Relaxed structures: P63/mmc Cr2AlC(0001) on Fm-3m HfO2(111)

7 cells of Cr2AlC(0001) on 4 of HfO2(111), with [41-50] along [10-1]; the film is strained by −4.7% and −4.7% in the plane and +2.2% along its normal. The learned potential PET-MAD placed the film on the substrate, for up to three pairs of terminations. DFT then relaxed up to 6 Å on each side of the interface, with the rest of the substrate held and the rest of the film rigid, and the same atoms of each slab alone.

The strained slab of P63/mmc Cr2AlC(0001) alone (14 Al, 14 C and 28 Cr atoms), relaxed in r2SCAN+rVV10:
56
Lattice="7.1247 0 0 -3.5624 6.1702 0 0 0 24" pbc="T T F"
Cr 0.653 0.645 6.577
Cr 3.198 1.527 6.577
Cr -1.382 2.408 6.577
Cr 1.162 3.29 6.577
Cr 3.707 4.171 6.577
Cr -0.873 5.053 6.577
Cr 1.671 5.934 6.577
C 3.707 0.057 7.653
C 6.251 0.938 7.653
C 1.671 1.82 7.653
C 4.215 2.701 7.653
C -0.365 3.583 7.653
C 2.18 4.464 7.653
C -2.4 5.346 7.653
Cr 2.179 0.351 8.804
Cr 4.724 1.232 8.804
Cr 0.144 2.114 8.804
Cr 2.688 2.995 8.804
Cr -1.892 3.877 8.804
Cr 0.653 4.758 8.804
Cr 3.197 5.639 8.804
Al 0.652 0.644 10.915
Al 3.197 1.526 10.915
Al -1.384 2.407 10.915
Al 1.161 3.289 10.915
Al 3.706 4.17 10.915
Al -0.875 5.052 10.915
Al 1.67 5.933 10.915
Cr 2.18 0.348 13.023
Cr 4.725 1.23 13.023
Cr 0.145 2.111 13.023
Cr 2.689 2.992 13.023
Cr -1.891 3.874 13.023
Cr 0.654 4.755 13.023
Cr 3.198 5.637 13.023
C 3.707 0.054 14.148
C 6.251 0.936 14.148
C 1.671 1.817 14.148
C 4.215 2.699 14.148
C -0.365 3.58 14.148
C 2.18 4.462 14.148
C -2.4 5.343 14.148
Cr 0.654 0.643 15.263
Cr 3.199 1.524 15.263
Cr -1.381 2.406 15.263
Cr 1.163 3.287 15.263
Cr 3.708 4.169 15.263
Cr -0.872 5.05 15.263
Cr 1.672 5.932 15.263
Al 2.185 0.348 17.431
Al 4.729 1.23 17.431
Al 0.149 2.111 17.431
Al 2.694 2.993 17.431
Al -1.886 3.874 17.431
Al 0.658 4.755 17.431
Al 3.203 5.637 17.431

The interface (14 Al, 14 C, 28 Cr, 28 Hf and 56 O atoms), relaxed in r2SCAN+rVV10:
140
Lattice="7.1247 0 0 -3.5624 6.1702 0 0 0 46.08" pbc="T T F"
O 0.002 2.056 6.957
O 3.564 2.056 6.957
O -1.779 5.141 6.957
O 1.783 5.141 6.957
Hf 1.778 3.079 7.756
Hf 5.341 3.079 7.756
Hf -0.003 6.164 7.756
Hf 3.559 6.164 7.756
O 1.782 1.027 8.488
O 5.344 1.027 8.488
O 0.001 4.112 8.488
O 3.563 4.112 8.488
O 1.781 3.083 9.89
O 5.344 3.083 9.89
O 0 6.168 9.89
O 3.562 6.168 9.89
Hf 1.775 1.026 10.632
Hf 5.337 1.026 10.632
Hf -0.006 4.111 10.632
Hf 3.556 4.111 10.632
O 0 2.055 11.36
O 3.562 2.055 11.36
O -1.782 5.14 11.36
O 1.781 5.14 11.36
O 1.781 1.028 12.827
O 5.343 1.028 12.827
O 0 4.114 12.827
O 3.562 4.114 12.827
Hf 0 2.057 13.554
Hf 3.562 2.057 13.554
Hf -1.781 5.142 13.554
Hf 1.781 5.142 13.554
O 0 0 14.281
O 3.562 0 14.281
O -1.781 3.085 14.281
O 1.781 3.085 14.281
O 0 2.057 15.736
O 3.562 2.057 15.736
O -1.781 5.142 15.736
O 1.781 5.142 15.736
Hf 0 0 16.463
Hf 3.562 0 16.463
Hf -1.781 3.085 16.463
Hf 1.781 3.085 16.463
O 1.781 1.028 17.19
O 5.343 1.028 17.19
O 0 4.114 17.19
O 3.562 4.114 17.19
O 0 0 18.644
O 3.562 0 18.644
O -1.781 3.085 18.644
O 1.781 3.085 18.644
Hf 1.781 1.028 19.371
Hf 5.343 1.028 19.371
Hf 0 4.114 19.371
Hf 3.562 4.114 19.371
O 0 2.057 20.099
O 3.562 2.057 20.099
O -1.781 5.142 20.099
O 1.781 5.142 20.099
O 5.343 1.028 21.467
O 1.783 0.9 21.607
O -0.113 4.176 21.607
O 3.673 4.18 21.606
Hf 0.005 2.067 22.294
Hf 3.55 2.056 22.294
Hf -1.781 5.142 22.273
Hf 1.788 5.132 22.294
O 1.781 3.085 22.592
O 3.729 0.078 23.134
O 6.973 0.105 23.136
O 5.327 2.901 23.135
O -1.781 5.142 24.346
O 3.245 2.156 24.586
O 0.244 2.282 24.587
O 1.85 4.819 24.587
Hf 3.514 0.094 25.203
Hf -1.675 3.081 25.204
Hf 3.504 6.081 25.204
O 5.343 1.029 25.411
Hf 1.782 3.085 25.616
O 1.597 0.679 26.259
O 3.954 4.13 26.257
O -0.214 4.448 26.259
Al 1.278 0.514 28.085
Al 4.254 3.938 28.085
Al -0.199 4.804 28.086
Al 3.81 1.296 28.289
Al -0.789 2.221 28.288
Al 2.313 5.74 28.289
Al 1.778 3.085 28.421
Cr -1.785 5.141 30.22
Cr -0.26 0.75 30.353
Cr 2.279 1.599 30.354
Cr 4.818 2.489 30.353
Cr 0.24 3.393 30.353
Cr 2.813 4.262 30.354
Cr 0.774 6.016 30.353
C 2.787 0.124 31.444
C -1.29 3.69 31.444
C 3.835 5.439 31.444
C 5.34 1.027 31.481
C 0.757 1.914 31.481
C 3.301 2.786 31.48
C 1.274 4.553 31.481
Cr 1.272 0.433 32.588
Cr 3.806 1.31 32.595
Cr -0.773 2.215 32.595
Cr 1.777 3.084 32.604
Cr 4.326 3.972 32.588
Cr -0.266 4.848 32.59
Cr 2.299 5.728 32.595
Al -0.259 0.734 34.703
Al 2.285 1.615 34.703
Al 4.83 2.497 34.703
Al 0.25 3.378 34.703
Al 2.794 4.26 34.703
Al -1.786 5.141 34.703
Al 0.759 6.023 34.703
Cr 1.271 0.442 36.809
Cr 3.815 1.324 36.809
Cr -0.765 2.205 36.809
Cr 1.779 3.087 36.809
Cr 4.324 3.968 36.809
Cr -0.256 4.849 36.809
Cr 2.288 5.731 36.809
C 2.796 0.149 37.957
C 5.34 1.03 37.957
C 0.76 1.912 37.957
C 3.305 2.793 37.957
C -1.275 3.675 37.957
C 1.269 4.556 37.957
C 3.814 5.437 37.957
Cr -0.258 0.735 39.055
Cr 2.286 1.617 39.055
Cr 4.831 2.498 39.055
Cr 0.251 3.379 39.055
Cr 2.795 4.261 39.055
Cr -1.785 5.142 39.055
Cr 0.76 6.024 39.055

The strained slab of P63/mmc Cr2AlC(0001) alone (14 Al, 14 C and 28 Cr atoms), relaxed in r2SCAN+rVV10:
56
Lattice="7.1247 0 0 -3.5624 6.1702 0 0 0 24" pbc="T T F"
Al 1.264 0.439 6.591
Al 3.808 1.32 6.59
Al -0.772 2.201 6.59
Al 1.773 3.083 6.59
Al 4.317 3.964 6.59
Al -0.263 4.846 6.59
Al 2.282 5.727 6.59
Cr -0.265 0.731 8.712
Cr 2.28 1.612 8.712
Cr 4.825 2.494 8.712
Cr 0.244 3.375 8.712
Cr 2.789 4.257 8.712
Cr -1.791 5.138 8.712
Cr 0.753 6.02 8.712
C 2.789 0.143 9.845
C 5.333 1.024 9.845
C 0.753 1.906 9.845
C 3.298 2.787 9.845
C -1.282 3.669 9.845
C 1.262 4.55 9.845
C 3.807 5.432 9.845
Cr 1.263 0.436 10.972
Cr 3.807 1.318 10.972
Cr -0.773 2.199 10.972
Cr 1.772 3.081 10.972
Cr 4.316 3.962 10.972
Cr -0.264 4.844 10.972
Cr 2.28 5.725 10.972
Al -0.265 0.731 13.081
Al 2.279 1.612 13.081
Al 4.824 2.494 13.081
Al 0.244 3.375 13.081
Al 2.788 4.257 13.081
Al -1.792 5.138 13.081
Al 0.753 6.02 13.081
Cr 1.264 0.439 15.186
Cr 3.809 1.321 15.186
Cr -0.771 2.202 15.186
Cr 1.773 3.084 15.186
Cr 4.318 3.965 15.186
Cr -0.262 4.846 15.186
Cr 2.282 5.728 15.186
C 2.79 0.146 16.335
C 5.334 1.027 16.335
C 0.754 1.909 16.335
C 3.299 2.79 16.335
C -1.282 3.671 16.335
C 1.263 4.553 16.335
C 3.808 5.434 16.335
Cr -0.264 0.732 17.433
Cr 2.28 1.614 17.433
Cr 4.825 2.495 17.433
Cr 0.245 3.376 17.433
Cr 2.789 4.258 17.433
Cr -1.791 5.139 17.433
Cr 0.754 6.021 17.433
